Relaxed structures from a DFT study of CHCOH adsorbed on Ir(211)

They can include metastable forms and reference structures, such as a clean host or a free molecule. Learned potentials proposed many of the starting structures, and made any amorphous part.

A slab (C2H2Ir72O), relaxed in rev-vdW-DF2 with the first 36 atoms held:
77
Lattice="10.5678 0 0 -2.1136 10.3543 0 0 0 25" pbc="T T F"
Ir 9.511 0.863 6
Ir 7.397 2.589 6
Ir 5.284 4.314 6
Ir 3.17 6.04 6
Ir 1.057 7.766 6
Ir -1.057 9.492 6
Ir 3.523 0 6.788
Ir 1.409 1.726 6.788
Ir -0.705 3.451 6.788
Ir 7.75 5.177 6.788
Ir 5.636 6.903 6.788
Ir 3.523 8.629 6.788
Ir 5.988 0.863 7.575
Ir 3.875 2.589 7.575
Ir 1.761 4.314 7.575
Ir -0.352 6.04 7.575
Ir 8.102 7.766 7.575
Ir 5.988 9.492 7.575
Ir 0 0 8.363
Ir 8.454 1.726 8.363
Ir 6.341 3.451 8.363
Ir 4.227 5.177 8.363
Ir 2.114 6.903 8.363
Ir 0 8.629 8.363
Ir 2.466 0.863 9.151
Ir 0.352 2.589 9.151
Ir 8.806 4.314 9.151
Ir 6.693 6.04 9.151
Ir 4.579 7.766 9.151
Ir 2.466 9.492 9.151
Ir 7.045 0 9.938
Ir 4.932 1.726 9.938
Ir 2.818 3.451 9.938
Ir 0.705 5.177 9.938
Ir -1.409 6.903 9.938
Ir 7.045 8.629 9.938
Ir 9.5 0.839 10.724
Ir 7.384 2.571 10.715
Ir 5.267 4.291 10.718
Ir 3.158 6.019 10.717
Ir 1.046 7.746 10.712
Ir -1.075 9.476 10.713
Ir 9.841 3.425 11.449
Ir 1.368 1.682 11.478
Ir 7.73 5.156 11.458
Ir 5.614 6.876 11.459
Ir 3.51 8.602 11.451
Ir 1.384 10.329 11.451
Ir 5.996 0.869 12.249
Ir 8.106 7.774 12.246
Ir 3.875 2.595 12.256
Ir 1.766 4.319 12.253
Ir -0.358 6.058 12.258
Ir 6.002 9.495 12.261
Ir 8.465 1.712 13.131
Ir 4.233 5.176 13.146
Ir 2.103 6.894 13.134
Ir 0.025 8.634 13.095
Ir 6.356 3.442 13.154
Ir 0.036 0.002 13.374
Ir 2.517 0.868 13.783
Ir 0.329 2.629 13.787
Ir 8.793 4.295 13.775
Ir 6.675 5.995 13.765
Ir 4.532 7.738 13.779
Ir 2.464 9.475 13.775
Ir 4.899 1.661 14.499
Ir 2.764 3.399 14.501
Ir 0.636 5.129 14.499
Ir 9.127 6.884 14.545
Ir 4.857 10.276 14.493
Ir 6.899 8.518 14.552
C 8.549 9.814 15.334
C 8.748 8.457 15.741
H -0.243 1.238 15.935
O 0.02 0.371 16.324
H 8.76 8.276 16.828

A slab (C2H2Ir72O), relaxed in rev-vdW-DF2 with the first 36 atoms held:
77
Lattice="10.5678 0 0 -2.1136 10.3543 0 0 0 25" pbc="T T F"
Ir 9.511 0.863 6
Ir 7.397 2.589 6
Ir 5.284 4.314 6
Ir 3.17 6.04 6
Ir 1.057 7.766 6
Ir -1.057 9.492 6
Ir 3.523 0 6.788
Ir 1.409 1.726 6.788
Ir -0.705 3.451 6.788
Ir 7.75 5.177 6.788
Ir 5.636 6.903 6.788
Ir 3.523 8.629 6.788
Ir 5.988 0.863 7.575
Ir 3.875 2.589 7.575
Ir 1.761 4.314 7.575
Ir -0.352 6.04 7.575
Ir 8.102 7.766 7.575
Ir 5.988 9.492 7.575
Ir 0 0 8.363
Ir 8.454 1.726 8.363
Ir 6.341 3.451 8.363
Ir 4.227 5.177 8.363
Ir 2.114 6.903 8.363
Ir 0 8.629 8.363
Ir 2.466 0.863 9.151
Ir 0.352 2.589 9.151
Ir 8.806 4.314 9.151
Ir 6.693 6.04 9.151
Ir 4.579 7.766 9.151
Ir 2.466 9.492 9.151
Ir 7.045 0 9.938
Ir 4.932 1.726 9.938
Ir 2.818 3.451 9.938
Ir 0.705 5.177 9.938
Ir -1.409 6.903 9.938
Ir 7.045 8.629 9.938
Ir 9.499 0.843 10.715
Ir 7.38 2.569 10.714
Ir 5.266 4.302 10.713
Ir 3.154 6.024 10.717
Ir 1.038 7.742 10.719
Ir -1.068 9.473 10.715
Ir 1.394 1.7 11.453
Ir 9.826 3.405 11.469
Ir 7.715 5.134 11.467
Ir 5.614 6.885 11.454
Ir 3.5 8.604 11.461
Ir 1.39 10.327 11.462
Ir 5.993 0.867 12.234
Ir 1.764 4.318 12.25
Ir 8.107 7.772 12.249
Ir 3.883 2.595 12.252
Ir -0.348 6.045 12.256
Ir 5.992 9.5 12.256
Ir 10.557 0.003 13.128
Ir 4.233 5.165 13.136
Ir 2.125 6.903 13.136
Ir -0.001 8.636 13.137
Ir 8.48 1.753 13.278
Ir 6.367 3.473 13.255
Ir 2.431 0.84 13.784
Ir 0.379 2.578 13.787
Ir 8.849 4.363 13.788
Ir 6.68 6.061 13.784
Ir 4.567 7.729 13.786
Ir 2.448 9.47 13.787
Ir 4.863 1.649 14.488
Ir 2.765 3.386 14.497
Ir 0.682 5.122 14.502
Ir 9.11 6.866 14.502
Ir 6.995 8.557 14.497
Ir 4.868 10.277 14.491
C 7.669 1.747 15.219
C 6.532 2.666 15.239
H 8.354 1.759 16.079
H 5.625 4.02 16.235
O 6.423 3.458 16.336

A slab (C2H2Ir72O), relaxed in rev-vdW-DF2 with the first 36 atoms held:
77
Lattice="10.5678 0 0 -2.1136 10.3543 0 0 0 25" pbc="T T F"
Ir 9.511 0.863 6
Ir 7.397 2.589 6
Ir 5.284 4.314 6
Ir 3.17 6.04 6
Ir 1.057 7.766 6
Ir -1.057 9.492 6
Ir 3.523 0 6.788
Ir 1.409 1.726 6.788
Ir -0.705 3.451 6.788
Ir 7.75 5.177 6.788
Ir 5.636 6.903 6.788
Ir 3.523 8.629 6.788
Ir 5.988 0.863 7.575
Ir 3.875 2.589 7.575
Ir 1.761 4.314 7.575
Ir -0.352 6.04 7.575
Ir 8.102 7.766 7.575
Ir 5.988 9.492 7.575
Ir 0 0 8.363
Ir 8.454 1.726 8.363
Ir 6.341 3.451 8.363
Ir 4.227 5.177 8.363
Ir 2.114 6.903 8.363
Ir 0 8.629 8.363
Ir 2.466 0.863 9.151
Ir 0.352 2.589 9.151
Ir 8.806 4.314 9.151
Ir 6.693 6.04 9.151
Ir 4.579 7.766 9.151
Ir 2.466 9.492 9.151
Ir 7.045 0 9.938
Ir 4.932 1.726 9.938
Ir 2.818 3.451 9.938
Ir 0.705 5.177 9.938
Ir -1.409 6.903 9.938
Ir 7.045 8.629 9.938
Ir 9.499 0.841 10.72
Ir 7.38 2.569 10.729
Ir 5.266 4.299 10.719
Ir 3.157 6.021 10.718
Ir 1.044 7.75 10.721
Ir -1.073 9.474 10.716
Ir 1.394 1.702 11.459
Ir 9.842 3.423 11.46
Ir 7.728 5.153 11.457
Ir 5.616 6.884 11.46
Ir 3.506 8.606 11.461
Ir 1.39 10.335 11.461
Ir 5.99 0.867 12.267
Ir 3.886 2.593 12.258
Ir 1.772 4.319 12.261
Ir -0.345 6.047 12.257
Ir 8.104 7.776 12.258
Ir 5.991 9.503 12.26
Ir 0.005 0.003 13.147
Ir 8.45 1.709 13.138
Ir 6.333 3.451 13.141
Ir 4.231 5.183 13.145
Ir 2.12 6.902 13.142
Ir 0.001 8.633 13.143
Ir 2.459 0.858 13.782
Ir 0.336 2.579 13.78
Ir 8.799 4.305 13.778
Ir 6.688 6.021 13.779
Ir 4.583 7.774 13.784
Ir 2.441 9.461 13.773
Ir 2.749 3.387 14.502
Ir 0.645 5.101 14.502
Ir 9.098 6.83 14.502
Ir 7.012 8.547 14.501
Ir 4.869 1.683 14.582
Ir 4.888 10.295 14.601
C 6.639 0.544 16.401
C 5.538 1.422 16.405
H 7.211 0.282 17.302
H 4.356 2.567 17.341
O 5.106 1.972 17.548
